Relaxed crystal structures

WCu (P4/nmm), relaxed in r2SCAN:
{"group": "P4/nmm", "origin": 2, "cell": {"a": 2.66, "c": 7.765}, "sites": [["W", "2c", 0.25, 0.25, 0.1477], ["Cu", "2c", 0.25, 0.25, 0.6071]]}

WCu (P-3), relaxed in r2SCAN:
{"group": "P-3", "cell": {"a": 4.447, "c": 64.591}, "sites": [["W", "2d", "1/3", "2/3", 0.0071], ["W", "2c", 0, 0, 0.0214], ["W", "2d", "2/3", "1/3", 0.0356], ["W", "2d", "1/3", "2/3", 0.0499], ["W", "2c", 0, 0, 0.0641], ["W", "2d", "2/3", "1/3", 0.0784], ["W", "2d", "1/3", "2/3", 0.0926], ["W", "2c", 0, 0, 0.1069], ["W", "2d", "2/3", "1/3", 0.1211], ["W", "2d", "1/3", "2/3", 0.1355], ["W", "2c", 0, 0, 0.1496], ["W", "2d", "2/3", "1/3", 0.164], ["W", "2d", "1/3", "2/3", 0.1781], ["W", "2c", 0, 0, 0.1926], ["W", "2d", "2/3", "1/3", 0.2066], ["W", "2d", "1/3", "2/3", 0.2209], ["W", "2c", 0, 0, 0.2356], ["W", "2d", "2/3", "1/3", 0.2492], ["W", "2d", "1/3", "2/3", 0.263], ["W", "2c", 0, 0, 0.2775], ["Cu", "2d", "2/3", "1/3", 0.2912], ["Cu", "2d", "1/3", "2/3", 0.2999], ["Cu", "6g", 0.3329, 0.0269, 0.3262], ["Cu", "2c", 0, 0, 0.3581], ["Cu", "2d", "1/3", "2/3", 0.3569], ["Cu", "2d", "2/3", "1/3", 0.3582], ["Cu", "6g", 0.6651, -0.0021, 0.3894], ["Cu", "6g", 0.3334, 0.0006, 0.421], ["Cu", "2c", 0, 0, 0.4526], ["Cu", "2d", "1/3", "2/3", 0.4526], ["Cu", "2d", "2/3", "1/3", 0.4526], ["Cu", "6g", 0.6668, 0.0001, 0.4842]]}

WCu (P-1), relaxed in r2SCAN:
{"group": "P-1", "cell": {"a": 2.702, "b": 4.432, "c": 92.737, "alpha": 92.19, "beta": 90.44, "gamma": 90.02}, "sites": [["W", "2i", 0.1682, 0.2556, 0.0071], ["W", "2i", 0.5047, 0.767, 0.0212], ["W", "2i", 0.8408, 0.2783, 0.0353], ["W", "2i", 0.1772, 0.7896, 0.0494], ["W", "2i", 0.5138, 0.3009, 0.0635], ["W", "2i", 0.8503, 0.8122, 0.0776], ["W", "2i", 0.1862, 0.3235, 0.0918], ["W", "2i", 0.522, 0.8348, 0.1059], ["W", "2i", 0.8582, 0.3461, 0.12], ["W", "2i", 0.1947, 0.8574, 0.1341], ["W", "2i", 0.5315, 0.3686, 0.1482], ["W", "2i", 0.8671, 0.8799, 0.1624], ["W", "2i", 0.2037, 0.3913, 0.1765], ["W", "2i", 0.5391, 0.9025, 0.1906], ["W", "2i", 0.8769, 0.4138, 0.2048], ["W", "2i", 0.2105, 0.925, 0.2188], ["W", "2i", 0.5495, 0.4364, 0.233], ["W", "2i", 0.877, 0.9478, 0.2471], ["W", "2i", 0.2284, 0.4589, 0.261], ["W", "2i", 0.523, 0.9708, 0.2754], ["Cu", "2i", 0.9176, 0.4801, 0.2863], ["Cu", "2i", -0.0146, 1.0036, 0.302], ["Cu", "2i", 0.4399, 0.517, 0.3074], ["Cu", "2i", 0.4656, 0.1447, 0.3262], ["Cu", "2i", 0.9534, 0.6639, 0.328], ["Cu", "2i", -0.0348, 0.3172, 0.3484], ["Cu", "2i", 0.4617, 0.825, 0.3491], ["Cu", "2i", 0.4689, 0.488, 0.3702], ["Cu", "2i", -0.0318, 0.9912, 0.3705], ["Cu", "2i", -0.0264, 0.657, 0.3919], ["Cu", "2i", 0.4739, 0.1581, 0.392], ["Cu", "2i", 0.4787, 0.8256, 0.4136], ["Cu", "2i", -0.0207, 0.3263, 0.4136], ["Cu", "2i", -0.0161, 0.9946, 0.4352], ["Cu", "2i", 0.4846, 0.4948, 0.4352], ["Cu", "2i", 0.4892, 0.1632, 0.4568], ["Cu", "2i", -0.0102, 0.6633, 0.4568], ["Cu", "2i", -0.0054, 0.3316, 0.4784], ["Cu", "2i", 0.4949, 0.8317, 0.4784], ["Cu", "1h", 0.5, 0.5, 0.5], ["Cu", "1b", 0, 0, 0.5]]}

WCu (P4/nmm), relaxed in r2SCAN:
{"group": "P4/nmm", "origin": 2, "cell": {"a": 3.132, "c": 113.729}, "sites": [["W", "2c", 0.25, 0.25, 0.007], ["W", "2c", 0.75, 0.75, 0.0211], ["W", "2c", 0.25, 0.25, 0.0351], ["W", "2c", 0.75, 0.75, 0.0492], ["W", "2c", 0.25, 0.25, 0.0632], ["W", "2c", 0.75, 0.75, 0.0773], ["W", "2c", 0.25, 0.25, 0.0913], ["W", "2c", 0.75, 0.75, 0.1054], ["W", "2c", 0.25, 0.25, 0.1195], ["W", "2c", 0.75, 0.75, 0.1335], ["W", "2c", 0.25, 0.25, 0.1475], ["W", "2c", 0.75, 0.75, 0.1616], ["W", "2c", 0.25, 0.25, 0.1756], ["W", "2c", 0.75, 0.75, 0.1897], ["W", "2c", 0.25, 0.25, 0.2037], ["W", "2c", 0.75, 0.75, 0.2179], ["W", "2c", 0.25, 0.25, 0.2319], ["W", "2c", 0.75, 0.75, 0.2459], ["W", "2c", 0.25, 0.25, 0.26], ["W", "2c", 0.75, 0.75, 0.2734], ["Cu", "2c", 0.25, 0.25, 0.2861], ["Cu", "2c", 0.75, 0.75, 0.297], ["Cu", "2c", 0.25, 0.25, 0.3081], ["Cu", "2c", 0.75, 0.75, 0.3191], ["Cu", "2c", 0.25, 0.25, 0.33], ["Cu", "2c", 0.75, 0.75, 0.341], ["Cu", "2c", 0.25, 0.25, 0.3519], ["Cu", "2c", 0.75, 0.75, 0.363], ["Cu", "2c", 0.25, 0.25, 0.3739], ["Cu", "2c", 0.75, 0.75, 0.3849], ["Cu", "2c", 0.25, 0.25, 0.3958], ["Cu", "2c", 0.75, 0.75, 0.4068], ["Cu", "2c", 0.25, 0.25, 0.4177], ["Cu", "2c", 0.75, 0.75, 0.4287], ["Cu", "2c", 0.25, 0.25, 0.4397], ["Cu", "2c", 0.75, 0.75, 0.4507], ["Cu", "2c", 0.25, 0.25, 0.4616], ["Cu", "2c", 0.75, 0.75, 0.4726], ["Cu", "2c", 0.25, 0.25, 0.4835], ["Cu", "2c", 0.75, 0.75, 0.4945]]}

WCu (P-1), relaxed in r2SCAN:
{"group": "P-1", "cell": {"a": 2.708, "b": 5.285, "c": 78.691, "alpha": 89.75, "beta": 89.5, "gamma": 78.57}, "sites": [["W", "2i", 0.1216, 0.1244, 0.0143], ["W", "2i", 0.6216, 0.6244, 0.0143], ["W", "2i", 0.3648, 0.3732, 0.043], ["W", "2i", 0.8649, 0.8732, 0.043], ["W", "2i", 0.108, 0.122, 0.0716], ["W", "2i", 0.6082, 0.6219, 0.0716], ["W", "2i", 0.3514, 0.3707, 0.1003], ["W", "2i", 0.8514, 0.8707, 0.1003], ["W", "2i", 0.0949, 0.1194, 0.1289], ["W", "2i", 0.5945, 0.6196, 0.1289], ["W", "2i", 0.338, 0.3683, 0.1575], ["W", "2i", 0.8379, 0.8683, 0.1576], ["W", "2i", 0.0805, 0.1173, 0.1862], ["W", "2i", 0.5817, 0.6169, 0.1862], ["W", "2i", 0.3245, 0.3657, 0.2149], ["W", "2i", 0.8238, 0.866, 0.2148], ["W", "2i", 0.0701, 0.112, 0.2436], ["W", "2i", 0.5655, 0.6168, 0.2434], ["W", "2i", 0.324, 0.3676, 0.2711], ["W", "2i", 0.7959, 0.8568, 0.2728], ["Cu", "2i", 0.062, 0.1449, 0.2964], ["Cu", "2i", 0.3791, 0.5926, 0.3005], ["Cu", "2i", 0.6794, 0.9195, 0.3171], ["Cu", "2i", -0.0432, 0.335, 0.3247], ["Cu", "2i", 0.2787, 0.6846, 0.3375], ["Cu", "2i", 0.5683, 0.0769, 0.3467], ["Cu", "2i", -0.1161, 0.4401, 0.3581], ["Cu", "2i", 0.1815, 0.8221, 0.3681], ["Cu", "2i", 0.4915, 0.1922, 0.379], ["Cu", "2i", 0.7935, 0.5694, 0.3893], ["Cu", "2i", 0.1011, 0.9419, 0.4], ["Cu", "2i", 0.405, 0.3176, 0.4104], ["Cu", "2i", 0.7111, 0.6912, 0.421], ["Cu", "2i", 0.0156, 0.0662, 0.4315], ["Cu", "2i", 0.3212, 0.4403, 0.4421], ["Cu", "2i", 0.6262, 0.815, 0.4526], ["Cu", "2i", 0.9317, 0.1893, 0.4631], ["Cu", "2i", 0.2368, 0.5639, 0.4737], ["Cu", "2i", 0.542, 0.9384, 0.4842], ["Cu", "2i", 0.8474, 0.3127, 0.4947]]}

WCu (Pbcm), relaxed in r2SCAN:
{"group": "Pbcm", "cell": {"a": 56.522, "b": 4.468, "c": 4.395}, "sites": [["W", "4d", 0.0141, 0, 0.25], ["W", "4d", 0.0424, 0.5, 0.25], ["W", "4d", 0.0706, 0, 0.25], ["W", "4d", 0.099, 0.4999, 0.25], ["W", "4d", 0.1271, 0.0001, 0.25], ["W", "4d", 0.1555, 0.5003, 0.25], ["W", "4d", 0.1837, -0.0002, 0.25], ["W", "4d", 0.2119, 0.5016, 0.25], ["W", "4d", 0.2402, 0.0062, 0.25], ["W", "4d", 0.2674, 0.538, 0.25], ["Cu", "4d", 0.2932, 0.0643, 0.25], ["Cu", "4d", 0.3148, 0.5739, 0.25], ["Cu", "4d", 0.3368, 0.0828, 0.25], ["Cu", "4d", 0.3587, 0.5876, 0.25], ["Cu", "4d", 0.3803, 0.0888, 0.25], ["Cu", "4d", 0.4022, 0.5891, 0.25], ["Cu", "4d", 0.4238, 0.0893, 0.25], ["Cu", "4d", 0.4457, 0.5901, 0.25], ["Cu", "4d", 0.4673, 0.0903, 0.25], ["Cu", "4d", 0.4892, 0.5898, 0.25]]}

WCu (P-1), relaxed in r2SCAN:
{"group": "P-1", "cell": {"a": 4.446, "b": 4.446, "c": 64.689, "alpha": 91.34, "beta": 91.26, "gamma": 120.02}, "sites": [["W", "2i", 0.338, 0.6714, 0.0071], ["W", "2i", 0.014, 0.0143, 0.0214], ["W", "2i", 0.6901, 0.3571, 0.0357], ["W", "2i", 0.3661, 0.6999, 0.0499], ["W", "2i", 0.042, 0.0427, 0.0641], ["W", "2i", 0.7181, 0.3856, 0.0784], ["W", "2i", 0.3941, 0.7284, 0.0926], ["W", "2i", 0.0701, 0.0712, 0.1069], ["W", "2i", 0.7461, 0.4141, 0.1212], ["W", "2i", 0.4222, 0.757, 0.1355], ["W", "2i", 0.0981, 0.0997, 0.1496], ["W", "2i", 0.7741, 0.4427, 0.1639], ["W", "2i", 0.45, 0.7854, 0.1781], ["W", "2i", 0.1262, 0.1285, 0.1926], ["W", "2i", 0.8019, 0.4711, 0.2066], ["W", "2i", 0.478, 0.814, 0.2209], ["W", "2i", 0.1541, 0.1571, 0.2355], ["W", "2i", 0.8297, 0.4996, 0.2492], ["W", "2i", 0.5052, 0.8421, 0.2629], ["W", "2i", 0.1826, 0.1852, 0.2775], ["Cu", "2i", 0.8589, 0.5274, 0.2913], ["Cu", "2i", 0.5318, 0.8658, 0.2998], ["Cu", "2i", 0.1947, 0.8851, 0.3263], ["Cu", "2i", 0.5501, 0.5287, 0.3263], ["Cu", "2i", 0.9062, 0.24, 0.3263], ["Cu", "2i", 0.9011, 0.9061, 0.3579], ["Cu", "2i", 0.2423, 0.5759, 0.3579], ["Cu", "2i", 0.571, 0.2345, 0.3579], ["Cu", "2i", 0.5928, 0.9267, 0.3897], ["Cu", "2i", 0.9258, 0.5929, 0.3893], ["Cu", "2i", 0.2592, 0.2599, 0.3894], ["Cu", "2i", 0.2796, 0.9474, 0.421], ["Cu", "2i", 0.9478, 0.2818, 0.4211], ["Cu", "2i", 0.614, 0.6135, 0.4211], ["Cu", "2i", 0.9679, 0.9686, 0.4526], ["Cu", "2i", 0.3023, 0.6362, 0.4526], ["Cu", "2i", 0.6346, 0.3008, 0.4526], ["Cu", "2i", 0.6563, 0.9896, 0.4843], ["Cu", "2i", 0.9893, 0.656, 0.4842], ["Cu", "2i", 0.3227, 0.323, 0.4842]]}

WCu (Fd-3m), relaxed in r2SCAN:
{"group": "Fd-3m", "origin": 1, "cell": {"a": 6.111}, "sites": [["W", "8a", 0, 0, 0], ["Cu", "8b", 0.5, 0.5, 0.5]]}

WCu (P2/m), relaxed in r2SCAN:
{"group": "P2/m", "cell": {"a": 2.71, "b": 51.084, "c": 7.766, "beta": 90.06}, "sites": [["W", "1a", 0, 0, 0], ["W", "2i", 0, 0.0881, 0], ["W", "2i", 0, 0.1763, 0], ["W", "2i", 0, 0.2626, 0], ["W", "2k", 0, 0.0441, 0.5], ["W", "2k", 0, 0.1323, 0.5], ["W", "2k", 0, 0.2208, 0.5], ["W", "2m", 0.3331, 0, 0.3333], ["W", "4o", 0.3276, 0.2202, 0.832], ["W", "4o", 0.3333, 0.0441, 0.8333], ["W", "4o", 0.3335, 0.1323, 0.8332], ["W", "4o", 0.3337, 0.0881, 0.3333], ["W", "4o", 0.3335, 0.1764, 0.3338], ["W", "4o", 0.3624, 0.2647, 0.331], ["Cu", "1f", 0, 0.5, 0.5], ["Cu", "2j", 0.5, 0.3382, 0], ["Cu", "2j", 0.5, 0.4028, 0], ["Cu", "2j", 0.5, 0.4677, 0], ["Cu", "2k", 0, 0.3044, 0.5], ["Cu", "2k", 0, 0.3709, 0.5], ["Cu", "2k", 0, 0.4352, 0.5], ["Cu", "2n", 0, 0.5, 0.167], ["Cu", "4o", 0.0005, 0.4353, 0.8337], ["Cu", "4o", 0.0056, 0.3704, 0.8327], ["Cu", "4o", 0.0783, 0.3054, 0.8291], ["Cu", "4o", 0.4765, 0.3382, 0.3362], ["Cu", "4o", 0.4984, 0.403, 0.3326], ["Cu", "4o", 0.5, 0.4676, 0.3334]]}

WCu (P-1), relaxed in r2SCAN:
{"group": "P-1", "cell": {"a": 2.7, "b": 4.427, "c": 55.802, "alpha": 87.9, "beta": 89.8, "gamma": 89.96}, "sites": [["W", "2i", 0.001, 0.2664, 0.4648], ["W", "2i", 0.0036, 0.7992, 0.3943], ["W", "2i", 0.0039, 0.332, 0.3239], ["W", "2i", 0.0153, 0.8646, 0.2538], ["W", "2i", 0.3084, 0.3756, 0.2299], ["W", "2i", 0.3278, 0.1789, 0.6527], ["W", "2i", 0.3312, 0.7117, 0.5822], ["W", "2i", 0.3331, 0.2445, 0.5117], ["W", "2i", 0.3336, 0.6462, 0.7231], ["W", "2i", 0.3352, 0.7774, 0.4413], ["W", "2i", 0.3372, 0.3101, 0.3709], ["W", "2i", 0.3406, 0.8429, 0.3004], ["Cu", "2i", 0.223, 0.8862, 0.1765], ["Cu", "2i", 0.2318, 0.6112, 0.8144], ["Cu", "2i", 0.2398, 0.6471, 0.1072], ["Cu", "2i", 0.2444, 0.0186, 0.0721], ["Cu", "2i", 0.2476, 0.3834, 0.0358], ["Cu", "2i", 0.2459, 0.29, 0.1453], ["Cu", "2i", 0.2494, 0.7508, 0.0001], ["Cu", "2i", 0.2533, 0.1157, 0.9639], ["Cu", "2i", 0.2569, 0.8462, 0.8917], ["Cu", "2i", 0.2559, 0.4847, 0.9284], ["Cu", "2i", 0.2662, 0.2262, 0.8577], ["Cu", "2i", 0.2964, 0.1162, 0.7884]]}
